Relaxed structures: P63/mmc Ho(0001) on Pm-3m SrHg(111)

7 cells of Ho(0001) on 3 of SrHg(111), with [1-540] along [1-21]; the film is strained by +1.7% and +1.7% in the plane and −1.2% along its normal. The learned potential PET-MAD placed the film on the substrate, for up to three pairs of terminations. DFT then relaxed up to 6 Å on each side of the interface, with the rest of the substrate held and the rest of the film rigid, and the same atoms of each slab alone.

The interface (Hg18Ho35Sr18), relaxed in r2SCAN+rVV10:
71
Lattice="0 9.6721 0 -8.3763 -4.8361 0 0 0 40.32" pbc="T T F"
Sr -5.579 -0.001 7.21
Sr -8.371 4.835 7.21
Sr -2.787 4.835 7.21
Hg -8.374 -1.615 8.378
Hg -5.582 3.221 8.378
Hg -2.789 8.057 8.378
Sr -8.372 1.611 9.555
Sr -2.787 1.611 9.555
Sr -5.58 6.447 9.555
Hg -8.375 -4.836 10.616
Hg -5.582 0 10.616
Hg -2.79 4.836 10.616
Sr -8.373 -1.614 11.806
Sr -5.581 3.223 11.806
Sr -2.789 8.059 11.806
Hg -5.584 -3.224 12.935
Hg -2.792 1.612 12.935
Hg 0 6.448 12.935
Sr -5.584 0 14.075
Sr 0 0 14.075
Sr -2.792 4.836 14.075
Hg -5.497 3.241 15.187
Hg -0.047 3.282 15.177
Hg -2.822 7.972 15.243
Sr -5.729 -3.171 16.349
Sr -2.755 1.443 16.342
Sr -8.28 1.752 16.329
Hg -2.77 4.861 17.224
Hg -5.55 -0.017 18.07
Hg -0.047 9.628 18.114
Sr -5.237 3.304 18.611
Sr -0.206 3.466 18.558
Sr -2.888 7.757 18.75
Hg -8.059 1.865 19.602
Hg -6.292 -3.328 19.688
Hg -2.468 1.391 19.718
Ho -5.914 0.173 21.301
Ho -7.193 3.874 21.712
Ho -1.236 5.707 21.874
Ho -0.037 2.261 21.964
Ho -3.604 2.958 21.992
Ho -2.33 -0.47 22.076
Ho -4.727 6.439 22.09
Ho -7.496 1.612 24.447
Ho -6.358 -1.775 24.585
Ho -0.339 0.224 24.616
Ho -3.996 0.893 24.584
Ho -1.576 3.694 24.634
Ho -5.177 4.371 24.651
Ho -2.706 7.117 24.694
Ho -8.332 -2.516 27.347
Ho -2.349 -0.444 27.347
Ho -5.938 0.247 27.347
Ho -3.545 3.011 27.347
Ho -7.135 3.701 27.347
Ho -1.152 5.774 27.347
Ho -4.742 6.465 27.347
Ho -6.336 -1.827 30.186
Ho -0.353 0.245 30.186
Ho -3.943 0.936 30.186
Ho -7.532 1.627 30.186
Ho -1.549 3.7 30.186
Ho -5.139 4.391 30.186
Ho -2.746 7.154 30.186
Ho -8.331 -2.528 32.908
Ho -2.348 -0.456 32.908
Ho -5.938 0.235 32.908
Ho -3.544 2.999 32.908
Ho -7.134 3.69 32.908
Ho -1.151 5.762 32.908
Ho -4.741 6.453 32.908

The strained slab of P63/mmc Ho(0001) alone (Ho35), relaxed in r2SCAN+rVV10:
35
Lattice="0 9.6721 0 -8.3763 -4.8361 0 0 0 25.6" pbc="T T F"
Ho -8.344 -2.518 7.364
Ho -2.361 -0.446 7.364
Ho -5.951 0.246 7.362
Ho -3.558 3.009 7.363
Ho -7.147 3.7 7.363
Ho -1.164 5.773 7.363
Ho -4.754 6.463 7.364
Ho -6.34 -1.817 10.041
Ho -0.357 0.255 10.04
Ho -3.947 0.946 10.04
Ho -7.537 1.637 10.041
Ho -1.554 3.71 10.04
Ho -5.143 4.401 10.041
Ho -2.75 7.164 10.041
Ho -8.338 -2.514 12.807
Ho -2.355 -0.441 12.807
Ho -5.945 0.25 12.807
Ho -3.552 3.013 12.807
Ho -7.141 3.704 12.807
Ho -1.158 5.777 12.807
Ho -4.748 6.468 12.807
Ho -6.342 -1.825 15.646
Ho -0.359 0.248 15.646
Ho -3.949 0.939 15.646
Ho -7.539 1.63 15.646
Ho -1.556 3.702 15.646
Ho -5.146 4.393 15.646
Ho -2.753 7.157 15.646
Ho -8.337 -2.526 18.367
Ho -2.354 -0.453 18.367
Ho -5.944 0.238 18.367
Ho -3.551 3.001 18.367
Ho -7.141 3.692 18.367
Ho -1.158 5.765 18.367
Ho -4.747 6.456 18.367

The interface (Hg18Ho35Sr18), relaxed in r2SCAN+rVV10:
71
Lattice="0 9.6721 0 -8.3763 -4.8361 0 0 0 40.32" pbc="T T F"
Hg -8.373 -1.609 7.086
Hg -2.789 -1.609 7.086
Hg -5.581 3.227 7.086
Sr -5.58 -3.222 7.955
Sr -8.372 1.614 7.955
Sr -2.787 1.614 7.955
Hg -8.375 -4.835 9.096
Hg -5.583 0.001 9.096
Hg -2.791 4.837 9.096
Sr -8.374 -1.611 10.328
Sr -2.79 -1.611 10.328
Sr -5.582 3.225 10.328
Hg -5.585 -3.221 11.374
Hg -2.793 1.616 11.374
Hg -0.001 6.452 11.374
Sr -5.584 0 12.544
Sr 0 0 12.544
Sr -2.792 4.836 12.544
Hg -2.792 -1.612 13.683
Hg -5.584 3.224 13.683
Hg 0 3.224 13.683
Sr -2.739 1.586 14.848
Sr -5.587 -3.163 14.852
Sr -0.048 6.422 14.855
Hg -5.572 -0.013 15.89
Hg -0.012 0.002 15.893
Hg -2.776 4.855 15.885
Sr -5.581 3.232 16.727
Sr -8.356 -1.615 17.399
Sr -2.787 8.054 17.417
Sr -5.469 0.587 19.115
Sr -7.916 4.45 19.12
Sr -3.326 4.623 19.114
Hg -5.684 -2.688 19.489
Hg -2.235 1.435 19.506
Hg -0.388 6.054 19.494
Ho -8.363 -1.622 21.606
Ho -4.727 -1.119 22.032
Ho -7.219 1.886 22.028
Ho -3.601 2.447 22.017
Ho -5.893 5.298 22.017
Ho -1.351 -0.166 22.063
Ho -2.227 6.088 22.058
Ho -6.395 -2.32 24.689
Ho -5.162 1.128 24.668
Ho -1.569 1.862 24.701
Ho -7.567 3.911 24.683
Ho -3.96 4.605 24.677
Ho -0.351 5.261 24.692
Ho -2.776 8.042 24.729
Ho -8.343 -1.612 27.44
Ho -4.753 -0.921 27.44
Ho -1.163 -0.23 27.44
Ho -7.146 1.843 27.44
Ho -3.556 2.534 27.44
Ho -5.949 5.297 27.44
Ho -2.36 5.988 27.44
Ho -6.348 -2.305 30.279
Ho -5.151 1.15 30.279
Ho -1.561 1.841 30.279
Ho -7.544 3.913 30.279
Ho -3.954 4.604 30.279
Ho -0.364 5.295 30.279
Ho -2.758 8.058 30.279
Ho -8.333 -1.618 33.001
Ho -4.743 -0.927 33.001
Ho -1.153 -0.237 33.001
Ho -7.136 1.836 33.001
Ho -3.546 2.527 33.001
Ho -5.94 5.29 33.001
Ho -2.35 5.981 33.001
